Relaxed structures from a DFT study of one Sn atom on free-standing monolayer 1T-ZrS2 with one S vacancy in the upper face

They can include metastable forms and reference structures, such as a clean host or a free molecule. Learned potentials proposed many of the starting structures, and made any amorphous part.

A slab (S31SnZr16), relaxed in r2SCAN+rVV10:
48
Lattice="14.7135 0 0 -7.3568 12.7423 0 0 0 17" pbc="T T F"
S -0.002 2.188 6.529
S 3.834 2.23 6.659
S 10.876 2.229 6.658
S -1.905 5.338 6.739
S 1.9 5.338 6.74
S 7.355 8.323 6.739
S -5.555 11.643 6.652
S 5.551 11.643 6.652
S -3.717 8.457 6.814
S -0.002 8.504 6.778
S 3.712 8.457 6.814
S -1.836 11.716 6.787
S 1.831 11.715 6.787
S 7.354 2.148 6.888
S 5.559 5.306 6.872
S 9.151 5.306 6.871
Zr 1.955 1.135 7.76
Zr 12.755 1.135 7.759
Zr -0.002 4.314 8.026
Zr 7.355 10.381 7.954
Zr -1.839 7.447 8.227
Zr 1.834 7.447 8.227
Zr -3.666 10.613 8.176
Zr -0.002 10.616 8.219
Zr 3.661 10.613 8.176
Zr 5.539 1.064 8.3
Zr 9.171 1.065 8.299
Zr 3.715 4.271 8.258
Zr 10.994 4.271 8.257
Zr 7.354 4.243 8.415
Zr 5.472 7.376 8.351
Zr 9.236 7.376 8.351
S 3.475 0.057 9.521
S 11.234 0.057 9.521
S -1.745 3.04 9.55
S 1.74 3.04 9.551
S -0.002 6.3 9.612
S 5.596 9.659 9.611
S 9.113 9.659 9.611
S -1.874 9.584 9.668
S 1.87 9.584 9.667
S -0.002 12.739 9.734
S 5.459 3.162 9.775
S 9.25 3.162 9.775
S -3.636 6.368 9.751
S 3.632 6.368 9.752
S 7.354 6.387 9.794
Sn -0.003 1.266 10.471

A slab (S31SnZr16), relaxed in r2SCAN+rVV10:
48
Lattice="14.7135 0 0 -7.3568 12.7423 0 0 0 17" pbc="T T F"
S 0.088 2.167 6.558
S 10.792 2.262 6.588
S 5.522 11.582 6.555
S -5.527 11.687 6.74
S 3.813 2.202 6.778
S -1.883 5.324 6.812
S 1.928 5.322 6.81
S 7.356 8.336 6.777
S 3.708 8.41 6.812
S -0.006 8.499 6.83
S 1.801 11.711 6.811
S 7.305 2.171 6.908
S 9.125 5.326 6.906
S -3.716 8.472 6.859
S -1.838 11.723 6.857
S 5.525 5.303 6.967
Zr 12.746 1.136 7.539
Zr 1.987 1.155 7.956
Zr 7.35 10.442 7.953
Zr 0.033 4.298 8.107
Zr 3.651 10.569 8.106
Zr 9.152 1.1 8.256
Zr 10.977 4.265 8.253
Zr -1.849 7.441 8.268
Zr 1.812 7.451 8.287
Zr -3.679 10.622 8.252
Zr -0.011 10.624 8.275
Zr 5.555 1.06 8.394
Zr 3.689 4.286 8.398
Zr 5.486 7.402 8.399
Zr 9.216 7.399 8.394
Zr 7.335 4.255 8.464
S 11.276 0.064 9.469
S 12.94 2.942 9.469
S 1.727 3.056 9.607
S 5.574 9.72 9.605
S 3.519 0.041 9.653
S -0.007 6.295 9.682
S -1.864 9.571 9.71
S 1.905 9.603 9.687
S 9.08 9.673 9.651
S 9.26 3.15 9.766
S -3.646 6.334 9.771
S 3.647 6.393 9.828
S 0.049 12.735 9.775
S 5.483 3.178 9.868
S 7.346 6.407 9.861
Sn 13.699 0.586 10.445

A slab (S31SnZr16), relaxed in r2SCAN+rVV10:
48
Lattice="14.7135 0 0 -7.3568 12.7423 0 0 0 17" pbc="T T F"
Sn 7.354 10.672 6.198
S 3.825 2.199 7.571
S 10.885 2.199 7.571
S -0.002 2.03 7.684
S -1.874 5.332 7.665
S 1.87 5.332 7.665
S 5.553 5.34 7.731
S 9.157 5.339 7.732
S -0.002 8.506 7.692
S 7.355 8.473 7.698
S 7.355 2.131 7.761
S -3.714 8.518 7.752
S 3.71 8.518 7.752
S -1.868 11.673 7.766
S 1.864 11.673 7.766
S -5.67 11.622 7.925
S 5.666 11.622 7.925
Zr 2.091 1.29 8.907
Zr 12.619 1.29 8.908
Zr -0.002 4.292 9.055
Zr -1.835 7.422 9.14
Zr 1.832 7.422 9.141
Zr -0.002 10.599 9.14
Zr 5.586 1.067 9.221
Zr 9.124 1.067 9.222
Zr 7.355 4.292 9.241
Zr 3.737 4.364 9.183
Zr 10.972 4.365 9.184
Zr 5.46 7.384 9.275
Zr 9.25 7.384 9.275
Zr -3.611 10.553 9.264
Zr 3.606 10.553 9.264
Zr 7.355 10.21 9.439
S 3.561 0.062 10.533
S 11.148 0.061 10.533
S 1.821 3.135 10.509
S 12.889 3.135 10.51
S 5.492 3.192 10.639
S 9.217 3.192 10.639
S -0.002 6.319 10.57
S 7.355 6.348 10.697
S -3.613 6.364 10.706
S 3.609 6.364 10.706
S -1.805 9.525 10.657
S 1.801 9.524 10.657
S -0.002 12.73 10.68
S -5.435 9.524 10.802
S 5.431 9.523 10.802

A slab (S31SnZr16), relaxed in r2SCAN+rVV10:
48
Lattice="14.7135 0 0 -7.3568 12.7423 0 0 0 17" pbc="T T F"
Sn 3.629 10.593 6.231
S 3.837 2.218 7.643
S 10.882 2.161 7.627
S 7.31 8.35 7.632
S -1.843 5.308 7.734
S 9.16 5.291 7.744
S -3.685 8.496 7.733
S -0.029 2.02 7.821
S 7.37 2.137 7.796
S 1.853 5.336 7.788
S 5.533 5.319 7.8
S 0.021 8.509 7.777
S 3.678 8.551 7.826
S -5.624 11.71 7.826
S -1.811 11.682 7.787
S 1.886 11.654 7.828
S 5.482 11.661 7.81
Zr 2.121 1.228 8.948
Zr 12.592 1.256 9.016
Zr 7.382 10.282 9.024
Zr -0.015 4.247 9.193
Zr 10.994 4.324 9.213
Zr -1.859 7.424 9.175
Zr 9.239 7.362 9.215
Zr -3.688 10.607 9.193
Zr 5.62 1.052 9.276
Zr 9.137 1.131 9.307
Zr 3.718 4.344 9.279
Zr 7.362 4.254 9.285
Zr 1.763 7.402 9.268
Zr 5.545 7.353 9.311
Zr -0.069 10.571 9.267
Zr 3.673 10.615 9.531
S 3.605 0.05 10.587
S 1.843 3.099 10.589
S 12.858 3.157 10.61
S 9.164 9.557 10.614
S 11.138 0.098 10.715
S 5.517 3.186 10.706
S 9.218 3.215 10.729
S -0.038 6.337 10.682
S -3.671 6.377 10.7
S 3.67 6.399 10.741
S 7.392 6.379 10.73
S -1.89 9.543 10.684
S 5.652 9.601 10.722
S 0.018 12.726 10.738
S 1.797 9.535 10.769

A slab (S31SnZr16), relaxed in r2SCAN+rVV10:
48
Lattice="14.7135 0 0 -7.3568 12.7423 0 0 0 17" pbc="T T F"
Sn 14.711 0.001 6.217
S 3.803 2.198 7.707
S 10.907 2.198 7.709
S 7.354 8.35 7.707
S 7.355 2.155 7.842
S -1.848 5.295 7.801
S 1.844 5.294 7.801
S 5.542 5.295 7.841
S 9.168 5.295 7.842
S -3.698 8.498 7.801
S -0.002 8.496 7.764
S 3.693 8.498 7.801
S -1.851 11.695 7.801
S 1.847 11.696 7.801
S -0.003 2.005 7.859
S -5.624 11.742 7.857
S 5.619 11.743 7.859
Zr 2.165 1.252 9.128
Zr 12.545 1.252 9.132
Zr 7.354 10.241 9.128
Zr -1.846 7.431 9.194
Zr 1.842 7.431 9.194
Zr -0.001 10.626 9.194
Zr 5.613 1.066 9.32
Zr 9.097 1.066 9.321
Zr 3.728 4.331 9.32
Zr 10.982 4.332 9.321
Zr -0.002 4.378 9.295
Zr 5.47 7.348 9.32
Zr 9.24 7.349 9.32
Zr -3.568 10.554 9.294
Zr 3.564 10.555 9.295
Zr 7.354 4.249 9.361
S -1.809 3.138 10.676
S 1.806 3.136 10.675
S -0.002 6.398 10.71
S -1.819 9.545 10.709
S 1.815 9.544 10.71
S -5.548 9.611 10.674
S 5.543 9.611 10.674
S -3.741 12.74 10.674
S 3.734 12.74 10.677
S 5.504 3.18 10.774
S 9.205 3.181 10.774
S -3.637 6.398 10.783
S 3.633 6.397 10.782
S 7.354 6.386 10.774
S -0.002 12.693 10.783

A slab (S31SnZr16), relaxed in r2SCAN+rVV10:
48
Lattice="14.7135 0 0 -7.3568 12.7423 0 0 0 17" pbc="T T F"
S 3.825 2.205 6.788
S 7.36 8.327 6.788
S 0.007 8.491 6.827
S -5.503 11.672 6.784
S -1.809 5.309 6.902
S 1.898 5.257 6.893
S -3.684 8.45 6.869
S 3.754 8.471 6.894
S -1.803 11.708 6.869
S 1.855 11.655 6.902
S -0.048 2.124 6.981
S 7.383 2.093 7.006
S 5.607 5.258 6.977
S 9.236 5.302 7.006
S 5.493 11.721 6.981
S 11.221 2.016 7.602
Zr 2.046 1.145 8.036
Zr 7.389 10.398 8.036
Zr 1.871 7.415 8.232
Zr -3.66 10.607 8.231
Zr -1.789 7.446 8.299
Zr 0.014 10.57 8.299
Zr 5.604 1.012 8.418
Zr 3.752 4.243 8.401
Zr 0.055 4.276 8.362
Zr 5.558 7.372 8.401
Zr 9.282 7.382 8.418
Zr 3.682 10.559 8.364
Zr 9.152 0.91 8.472
Zr 7.457 4.189 8.459
Zr 11.146 4.362 8.472
Sn 13.699 0.586 8.785
S 1.898 3.052 9.732
S 0.068 6.45 9.741
S 1.805 9.458 9.741
S -5.561 9.642 9.682
S -1.862 9.57 9.725
S 5.663 9.574 9.733
S -3.774 12.737 9.681
S 3.677 6.372 9.785
S 5.534 3.151 9.853
S 7.395 6.375 9.853
S -3.63 6.522 9.9
S -0.107 12.625 9.9
S 9.273 3.141 9.978
S -1.637 3.696 10.145
S 3.335 12.312 10.147
Zr 11.441 1.89 10.216

A slab (S31SnZr16), relaxed in r2SCAN+rVV10:
48
Lattice="14.7135 0 0 -7.3568 12.7423 0 0 0 17" pbc="T T F"
S -0.114 2.171 6.553
S 3.892 2.266 6.587
S -5.55 11.586 6.552
S 5.5 11.689 6.732
S 10.873 2.206 6.771
S -1.954 5.325 6.806
S 1.857 5.327 6.809
S 7.33 8.34 6.772
S -3.737 8.415 6.808
S -0.021 8.501 6.826
S -1.83 11.715 6.807
S 7.379 2.176 6.902
S 5.559 5.329 6.902
S 3.688 8.475 6.853
S 1.811 11.727 6.85
S 9.161 5.307 6.962
Zr 1.94 1.139 7.538
Zr 12.7 1.158 7.947
Zr 7.336 10.446 7.948
Zr -0.06 4.299 8.104
Zr -3.679 10.57 8.104
Zr 3.651 10.624 8.245
Zr 5.536 1.105 8.252
Zr 3.708 4.269 8.251
Zr 1.821 7.444 8.267
Zr -1.839 7.453 8.282
Zr -0.016 10.627 8.267
Zr 9.132 1.063 8.387
Zr 10.996 4.29 8.393
Zr 5.47 7.404 8.388
Zr 9.198 7.405 8.393
Zr 7.349 4.26 8.459
S 3.41 0.067 9.467
S 1.747 2.948 9.468
S 11.169 0.044 9.645
S -1.754 3.058 9.602
S -5.602 9.723 9.602
S 5.606 9.679 9.645
S -0.02 6.298 9.68
S -1.929 9.606 9.681
S 1.838 9.576 9.704
S 5.429 3.153 9.763
S 3.62 6.339 9.768
S -3.672 6.395 9.821
S -0.074 12.738 9.768
S 9.206 3.18 9.86
S 7.34 6.411 9.858
Sn 0.991 0.59 10.448

A slab (S31SnZr16), relaxed in r2SCAN+rVV10:
48
Lattice="14.7135 0 0 -7.3568 12.7423 0 0 0 17" pbc="T T F"
S 7.318 8.121 6.808
S -5.406 11.777 6.807
S 3.744 2.262 7.02
S -3.631 8.439 6.969
S -1.75 11.755 7.039
S 10.899 2.181 7.123
S 9.176 5.224 7.105
S 0.037 8.518 7.08
S 7.306 2.174 7.16
S -1.839 5.269 7.176
S 1.813 5.327 7.211
S 5.463 5.303 7.172
S 3.687 8.616 7.215
S 1.887 11.725 7.176
S -0.15 2.07 7.368
S 5.628 11.892 7.529
Zr 7.614 10.319 7.807
Zr 2.041 1.185 8.291
Zr -3.579 10.574 8.323
Zr -1.802 7.428 8.5
Zr 9.241 7.36 8.454
Zr 0.008 10.629 8.542
Zr 5.569 1.061 8.603
Zr 9.099 1.103 8.648
Zr 5.541 7.435 8.56
Zr 1.851 7.467 8.589
Zr 0.004 4.281 8.67
Zr 7.326 4.258 8.653
Zr 3.693 4.355 8.691
Zr 10.951 4.361 8.664
Zr 3.606 10.671 8.71
Zr 12.503 1.393 8.759
S -5.551 9.618 9.67
S -3.806 12.702 9.838
S -1.911 9.587 9.914
S 1.853 3.067 9.995
S -0.018 6.435 10.044
S 7.396 6.434 9.992
S -3.704 6.475 10.048
S 5.718 9.66 9.959
Sn 6.817 11.957 10.013
S 5.501 3.174 10.066
S 9.132 3.246 10.105
S 3.691 6.438 10.103
S 1.802 9.591 10.082
S -0.092 12.721 10.096
S 10.839 0.069 10.178
S -1.89 3.342 10.193
